Relaxed surfaces of La2O3 (Ia-3)

Miller indices refer to the conventional cell with roughly a = 11.4 Å. A slab's termination, or an adsorbate's site, needn't be the most stable one. Unless it was free, the lattice is the bulk crystal's, which may come from another functional.

A (111) slab (64 La and 96 O atoms), relaxed in r2SCAN+rVV10:
160
Lattice="16.044 0 0 8.022 13.8945 0 0 0 27.6404" pbc="T T F"
O 6.076 3.504 7.962
O 9.972 3.51 7.962
O 8.018 6.88 7.962
O 8.228 0.024 8.269
O 3.929 6.757 8.269
O 11.909 7.114 8.269
O 16.224 7.006 8.443
O 13.999 10.235 8.443
O 17.909 10.548 8.443
O 18.134 3.717 8.463
O 10.196 10.226 8.463
O 19.802 13.846 8.463
La 8.022 4.631 8.688
La 6.323 1.352 8.796
La 11.712 4.801 8.796
La 6.031 7.742 8.796
La 14.028 7.865 8.76
La 18.263 8.216 8.76
La 15.841 11.708 8.76
La 10.015 1.421 9.002
La 4.245 4.511 9.002
La 16.122 4.703 8.995
La 9.806 7.963 9.002
La 12.056 11.475 8.995
La 19.954 11.611 8.995
La 13.73 0.979 9.218
La 2.005 1.514 9.218
La 8.331 11.401 9.218
O 15.765 2.257 9.451
O 22.251 12.525 9.451
O 10.116 13.008 9.451
O 13.928 5.477 9.674
O 20.381 9.324 9.674
O 13.823 12.988 9.674
O 4.221 2.038 9.82
O 12.168 2.636 9.82
O 7.677 9.22 9.82
O 7.914 2.452 10.02
O 9.963 5.628 10.02
O 6.189 5.814 10.02
O 17.916 8.101 11.089
O 14.102 8.223 11.089
O 16.114 11.465 11.089
O 16.353 4.688 11.318
O 11.928 11.283 11.318
O 19.852 11.818 11.318
O 10.184 0.912 11.463
O 3.719 4.619 11.463
O 10.162 8.364 11.463
O 13.948 0.908 11.555
O 1.835 1.362 11.555
O 8.284 11.625 11.555
La 15.767 2.454 12.014
La 14.256 5.915 11.992
La 19.837 9.389 11.992
La 22.079 12.428 12.014
La 14.038 12.485 11.992
La 10.286 12.907 12.014
La 11.981 2.323 12.191
La 4.043 2.357 12.191
La 8.041 9.214 12.191
La 16.044 9.263 12.161
La 8.261 2.205 12.347
La 5.801 5.638 12.347
La 10.004 6.051 12.347
La 18.09 6.052 12.355
La 12.24 9.097 12.355
La 17.802 12.64 12.355
O 6.159 3.304 12.789
O 10.103 3.682 12.789
O 7.803 6.908 12.789
O 4.296 0.007 12.937
O 13.89 3.717 12.937
O 5.88 10.171 12.937
O 12.245 6.717 13.016
O 20.149 7.246 13.016
O 15.738 13.826 13.016
O 15.966 7.091 13.275
O 17.964 10.282 13.275
O 14.202 10.416 13.275
O 16.122 2.172 14.365
O 9.864 12.741 14.365
O 22.146 12.876 14.365
O 11.939 2.017 14.625
O 3.799 2.546 14.625
O 8.328 9.332 14.625
O 18.198 5.546 14.704
O 11.748 9.256 14.704
O 18.186 12.987 14.704
O 8.241 2.355 14.851
O 5.941 5.581 14.851
O 9.885 5.959 14.851
La 3.804 0.166 15.285
La 6.04 3.212 15.293
La 13.998 3.211 15.285
La 10.243 3.625 15.293
La 7.783 7.058 15.293
La 6.264 10.517 15.285
La 8.002 0.049 15.449
La 4.063 6.94 15.449
La 12.001 6.906 15.449
La 0 0 15.48
La 17.832 3.348 15.648
La 16.321 6.809 15.627
La 13.78 10.25 15.627
La 10.028 10.672 15.648
La 18.031 10.73 15.627
La 20.273 13.769 15.648
O 14.209 7.901 16.085
O 18.14 8.355 16.085
O 15.782 11.533 16.085
O 5.882 0.899 16.178
O 12.325 4.644 16.178
O 5.86 8.351 16.178
O 15.735 4.575 16.323
O 20.258 11.34 16.323
O 12.138 11.874 16.323
O 1.942 1.04 16.552
O 14.172 1.162 16.552
O 7.952 11.692 16.552
O 9.855 3.449 17.62
O 6.081 3.635 17.62
O 8.13 6.811 17.62
O 8.367 0.043 17.82
O 3.876 6.627 17.82
O 11.823 7.225 17.82
O 18.16 3.786 17.966
O 10.243 10.169 17.966
O 19.729 13.834 17.966
O 16.323 7.006 18.189
O 13.95 10.15 18.189
O 17.859 10.633 18.189
La 14.039 7.749 18.422
La 18.358 8.284 18.422
La 15.735 11.757 18.422
La 6.238 1.3 18.639
La 15.966 4.56 18.646
La 11.799 4.752 18.639
La 6.029 7.842 18.639
La 20.156 11.547 18.646
La 12.01 11.682 18.646
La 10.013 1.521 18.844
La 4.332 4.462 18.844
La 9.72 7.911 18.844
La 13.825 1.047 18.88
La 2.016 1.398 18.88
La 8.225 11.449 18.88
La 8.022 4.631 18.952
O 15.863 2.257 19.197
O 13.954 5.546 19.177
O 20.308 9.312 19.177
O 22.201 12.609 19.197
O 10.067 12.922 19.197
O 13.87 12.931 19.177
O 4.135 2.149 19.371
O 12.115 2.506 19.371
O 7.816 9.239 19.371
O 8.026 2.383 19.678
O 6.072 5.753 19.678
O 9.968 5.759 19.678

A (110) slab (32 La and 48 O atoms), relaxed in r2SCAN+rVV10 with the first 33 atoms held:
80
Lattice="9.8249 0 0 -3.275 9.263 0 0 0 30.2098" pbc="T T F"
La 3.462 1.422 12.06
O 4.363 5.646 12.129
La 6.737 6.054 12.06
O 2.187 3.462 12.219
O -0.594 5.952 12.204
La 3.462 7.973 12.289
O 2.422 0.071 13.763
La 6.737 2.184 13.836
O -0.594 2.359 13.853
O 2.187 6.816 13.976
La 0 0 14.065
La 3.275 4.631 14.065
O 4.363 2.447 14.155
O 7.144 6.904 14.278
La -0.187 7.079 14.294
O 4.128 9.192 14.368
La 3.088 1.29 15.842
O 7.144 3.311 15.927
O 4.363 5.801 15.912
O 2.187 3.617 16.002
La -0.187 3.209 16.071
O -0.594 5.584 16.14
La 3.088 7.841 16.071
O 0.74 0.892 16.215
O 0.74 8.363 16.23
La 6.737 5.657 16.3
O 7.29 0.008 17.774
La 3.462 4.499 17.847
O 4.128 2.089 17.864
O -2.422 7.245 17.987
La 6.55 2.316 18.076
La 0 6.947 18.076
O 2.422 6.65 18.166
La 6.279 5.94 7.96
O 0.651 7.896 7.985
O 1.194 1.434 8.064
O 5.43 8.11 8.134
La -0.208 3.194 8.195
La 3.061 7.814 8.164
O 7.402 3.897 8.283
O 4.149 5.534 8.325
O 5.883 0.75 8.449
La 3.482 0.903 8.351
O 0.735 4.605 9.7
La -3.105 9.153 9.739
O 7.372 6.716 9.819
La 6.501 2.348 9.983
O 4.101 2.583 9.976
La -0.005 6.924 10.015
O 8.964 2.076 10.088
La 3.099 4.723 10.284
O 2.414 7.129 10.293
O -0.693 9.226 10.31
O 5.804 0.913 11.918
La -0.205 3.613 11.866
O 5.825 8.401 11.894
O 7.163 3.695 12.012
La 9.621 0.135 18.273
O -0.851 2.535 18.295
O 5.817 4.637 18.37
O 2.507 3.7 19.936
La 3.066 8.203 19.868
O -0.722 5.541 19.975
O 0.613 8.286 19.981
La 3.43 1.388 20.084
O 1.023 0.987 20.218
O 5.905 1.334 20.219
La 6.756 6.051 20.154
O 5.477 8.112 20.271
La 0.103 3.311 20.443
O 5.712 4.516 21.615
O 2.665 6.853 21.706
La 0.232 6.736 21.798
O 8.535 1.966 21.886
La 6.517 9.225 21.943
La 3.21 4.577 21.967
O -2.022 7.375 22.001
O 3.92 2.257 22.203
La 6.238 2.444 22.17
O 0.916 4.588 22.252
